Relaxed surfaces of Li3GdN2 (Ia-3)

Miller indices refer to the conventional cell with roughly a = 10.4 Å. A slab's termination, or an adsorbate's site, needn't be the most stable one. Unless it was free, the lattice is the bulk crystal's, which may come from another functional.

A (111) slab (32 Gd, 96 Li and 64 N atoms), relaxed in r2SCAN+rVV10:
192
Lattice="14.8237 0 0 7.4118 12.8377 0 0 0 26.5293" pbc="T T F"
Li 2.174 0.782 7.829
Li 8.822 0.765 7.847
Gd 5.5 0.995 7.849
Li 13.059 1.492 7.829
Gd 11.212 4.266 7.849
Li 3.663 4.815 7.847
Li 9.75 7.258 7.847
Gd 5.523 7.577 7.849
Li 7.002 10.564 7.829
Gd 7.412 4.279 8.04
Li 14.483 4.141 8.081
Li 18.82 10.473 8.081
Li 11.168 11.062 8.081
Li 12.786 7.342 8.244
Li 16.896 7.402 8.244
Li 14.789 10.931 8.244
N 7.376 2.09 8.611
N 9.326 5.343 8.611
N 5.533 5.405 8.611
N 14.775 2.159 8.708
N 12.937 5.307 8.676
Li 14.921 6.443 8.741
N 18.583 8.55 8.676
Li 12.943 9.532 8.741
Li 16.607 9.7 8.741
N 20.39 11.716 8.708
N 9.306 11.801 8.708
N 12.951 11.818 8.676
N 3.757 1.922 8.839
N 11.281 2.293 8.839
N 16.772 5.348 8.798
N 11.069 8.476 8.798
N 7.198 8.623 8.839
N 14.824 8.558 8.767
N 16.63 11.851 8.798
Gd 0 0 9.505
Gd 11.139 0.027 9.482
Gd 1.866 3.177 9.482
Gd 9.231 9.633 9.482
Li 9.294 2.68 9.615
Li 5.086 3.449 9.615
Li 7.855 6.709 9.615
Li 3.273 0.046 9.693
Li 7.731 0.057 9.683
Li 13.147 2.812 9.693
Li 3.595 6.114 9.683
Li 10.909 6.667 9.683
Li 5.815 9.98 9.693
Li 6.989 2.055 10.634
Li 9.55 5.025 10.634
Li 5.697 5.758 10.634
Li 16.375 5.76 10.749
Li 11.624 8.614 10.749
Li 16.472 11.302 10.749
Li 4.122 1.786 10.966
Li 11.216 2.677 10.966
Gd 13.057 5.321 10.995
Li 6.898 8.375 10.966
Gd 14.824 8.558 10.999
Gd 18.511 8.647 10.995
Gd 12.903 11.707 10.995
Li 14.773 2.296 11.522
Li 20.273 11.646 11.522
Li 9.426 11.734 11.522
N 5.552 3.197 11.59
N 9.28 3.209 11.59
N 7.404 6.432 11.59
N 7.33 0.043 11.739
N 11.122 6.326 11.739
N 3.784 6.469 11.739
N 0 0 11.809
N 3.654 0.008 11.772
N 12.99 3.161 11.772
N 16.628 3.17 11.784
N 14.869 6.388 11.839
N 12.921 9.605 11.839
N 5.591 9.669 11.772
N 9.255 9.69 11.784
N 16.681 9.683 11.839
N 18.588 12.815 11.784
Li 12.826 1.092 12.029
Li 1.944 1.185 12.029
Li 7.465 10.561 12.029
Gd 7.412 4.279 12.413
Gd 9.267 1.071 12.464
Gd 3.706 4.277 12.464
Gd 9.263 7.49 12.464
Li 5.847 1.428 12.629
Li 10.663 4.349 12.629
Li 15.316 4.472 12.601
Li 5.725 7.06 12.629
Li 11.038 10.176 12.601
Li 18.117 11.028 12.601
Li 16.576 7.125 12.756
Li 12.706 7.758 12.756
Li 15.189 10.793 12.756
Li 14.458 6.322 13.773
Li 16.944 9.36 13.773
Li 13.069 9.994 13.773
Li 16.389 2.851 13.899
Li 11.529 6.089 13.927
Li 18.609 6.94 13.927
Li 9.099 10.057 13.899
Li 14.332 12.646 13.927
Li 18.984 12.767 13.899
Gd 0 0 14.115
Gd 3.706 0.002 14.064
Gd 12.969 3.208 14.064
Gd 5.561 9.627 14.064
Li 5.467 3.095 14.5
Li 9.41 3.187 14.5
Li 7.358 6.556 14.5
N 5.608 1.109 14.744
N 7.412 4.279 14.72
N 11.059 4.302 14.744
N 5.569 7.427 14.744
N 12.966 7.434 14.69
N 16.726 7.512 14.69
N 14.778 10.729 14.69
N 9.245 1.118 14.756
N 14.906 4.238 14.788
N 3.758 4.272 14.756
N 9.233 7.447 14.756
N 11.041 10.648 14.788
N 18.524 10.79 14.788
N 1.86 1.083 14.937
N 12.956 1.069 14.937
N 7.42 10.685 14.937
Li 7.463 1.984 15.006
Li 5.399 5.383 15.006
Li 9.374 5.471 15.006
Gd 16.744 5.41 15.534
Gd 11.137 8.47 15.534
Gd 14.824 8.558 15.529
Gd 16.59 11.796 15.534
Li 11.02 1.602 15.562
Li 3.289 2.493 15.562
Li 7.926 8.742 15.562
Li 13.176 5.814 15.778
Li 18.024 8.504 15.778
Li 13.271 11.357 15.778
Li 15.246 2.224 15.894
Li 9.126 11.36 15.894
Li 20.098 12.092 15.894
Li 9.088 1.467 16.836
Li 4.139 4.233 16.836
Li 14.505 4.222 16.846
Li 9.009 7.137 16.836
Li 18.738 10.451 16.846
Li 11.228 11.003 16.846
Li 2.325 0.831 16.913
Li 12.941 1.598 16.913
Li 6.969 10.409 16.913
Gd 5.546 1.102 17.047
Gd 7.412 4.279 17.024
Gd 11.096 4.252 17.047
Gd 5.593 7.484 17.047
N 10.955 1.987 17.69
N 3.655 2.357 17.69
N 13.018 5.265 17.73
N 7.626 8.494 17.69
N 18.579 8.641 17.73
N 12.874 11.769 17.73
N 7.46 2.121 17.821
N 5.518 5.316 17.821
N 9.257 5.401 17.821
Li 13.039 7.415 17.786
Li 16.706 7.585 17.786
N 14.824 8.558 17.761
Li 14.726 10.675 17.786
N 14.86 2.189 17.917
N 16.696 5.299 17.852
N 11.064 8.567 17.852
N 9.289 11.712 17.917
N 16.71 11.81 17.852
N 20.322 11.775 17.917
Li 14.858 6.187 18.285
Li 12.753 9.714 18.285
Li 16.86 9.774 18.285
Li 7.753 0.14 18.448
Li 3.656 6.054 18.448
Li 10.826 6.644 18.448
Gd 0 0 18.49
Gd 11.023 0.014 18.68
Li 9.176 2.789 18.699
Gd 1.912 3.285 18.68
Li 5.239 3.497 18.699
Li 13.413 3.513 18.681
Li 7.821 6.552 18.699
Gd 9.3 9.54 18.68
Li 19.898 9.86 18.681
Li 11.159 12.303 18.681

A (110) slab (16 Gd, 48 Li and 32 N atoms), relaxed in r2SCAN+rVV10 with the first 37 atoms held:
96
Lattice="9.0776 0 0 -3.0259 8.5585 0 0 0 29.1168" pbc="T T F"
Li 3.312 2.007 11.781
N 6.092 2.111 11.805
N 0 0 11.855
Gd 0.719 4.279 11.855
N 3.026 4.279 11.855
Gd 5.333 4.279 11.855
N -0.04 6.447 11.904
Li 2.74 6.552 11.928
Li 8.042 2.008 12.24
Li -0.788 8.378 12.314
Li 0.916 1.423 13.401
Li -1.036 5.749 13.629
Li 0.916 7.046 13.556
N 2.985 1.098 13.658
Gd 5.283 1.052 13.677
N -0.04 3.152 13.708
N 2.985 7.431 13.708
Gd 5.283 7.471 13.739
Li 2.74 3.079 13.786
N 6.092 5.32 13.757
Li 3.312 5.352 13.86
Li 7.088 3.477 14.015
Li 5.136 4.19 15.102
Li 8.29 1.832 15.175
N 3.066 4.251 15.511
Li 2.238 6.906 15.487
Gd 2.257 0.036 15.561
N 9.037 0.029 15.61
N 6.052 2.14 15.561
Gd 0.769 4.244 15.561
Li 6.84 5.931 15.634
N 0 6.419 15.561
Li 3.814 2.447 15.946
Li 6.968 0.09 16.02
Li 5.016 0.802 17.107
Li 0.286 1.2 17.335
Li 5.765 7.486 17.262
Li -1.282 8.048 7.395
Li 1.441 5.762 7.608
Gd 5.346 4.254 8.038
Gd 3.662 8.497 8.067
Li 8.076 2.349 8.197
N -0.251 6.554 8.23
Li 3.741 2.004 8.335
N 3.169 4.174 8.303
N 5.858 8.478 8.285
N 6.062 2.122 8.39
Li 1.322 3.672 8.584
Li -2.245 6.717 8.705
Li -0.889 4.992 9.385
Li 3.349 5.566 9.737
N -0.029 3.181 9.875
N 6.048 5.309 9.896
Gd 0.798 1.054 9.992
N 3.091 1.187 10.032
Gd 0.724 7.549 9.989
N 3.07 7.551 9.97
Li 7.054 2.872 10.129
Li 2.967 3.292 10.077
Li 5.176 1.471 10.163
Li 5.121 7.203 10.19
Li 6.878 0.214 11.35
Li -1.958 6.475 11.406
N 3.065 1.095 17.435
N 0.009 3.202 17.425
Gd 6.797 3.246 17.43
Gd 3.784 5.37 17.397
N 6.091 5.418 17.37
Li -0.803 5.786 17.441
N 3.008 7.532 17.372
Li 1.078 7.121 17.603
Li 2.093 2.866 17.758
Li 4.025 2.275 18.929
Li 0.667 4.422 18.958
Li 6.781 5.967 19.106
Li -0.239 2.321 19.219
N 2.968 4.151 19.234
Gd 2.312 0.048 19.333
Gd 6.758 0.083 19.291
N -0.061 6.354 19.295
N 0.009 0.242 19.366
N 6.029 2.302 19.374
Li 5.124 4.268 19.741
Li 2.181 6.161 19.815
Li 7.08 3.352 20.65
Li 5.739 7.322 20.676
N 0.092 3.402 20.89
N 6.317 5.382 20.943
N 3.226 1.272 21.002
Li 5.043 1.832 20.972
N 3.231 7.351 21.01
Li 0.061 1.391 21.151
Gd 2.338 3.311 21.16
Gd -0.62 5.522 21.294
Li 1.538 8.169 21.537
Li 4.417 5.931 21.598
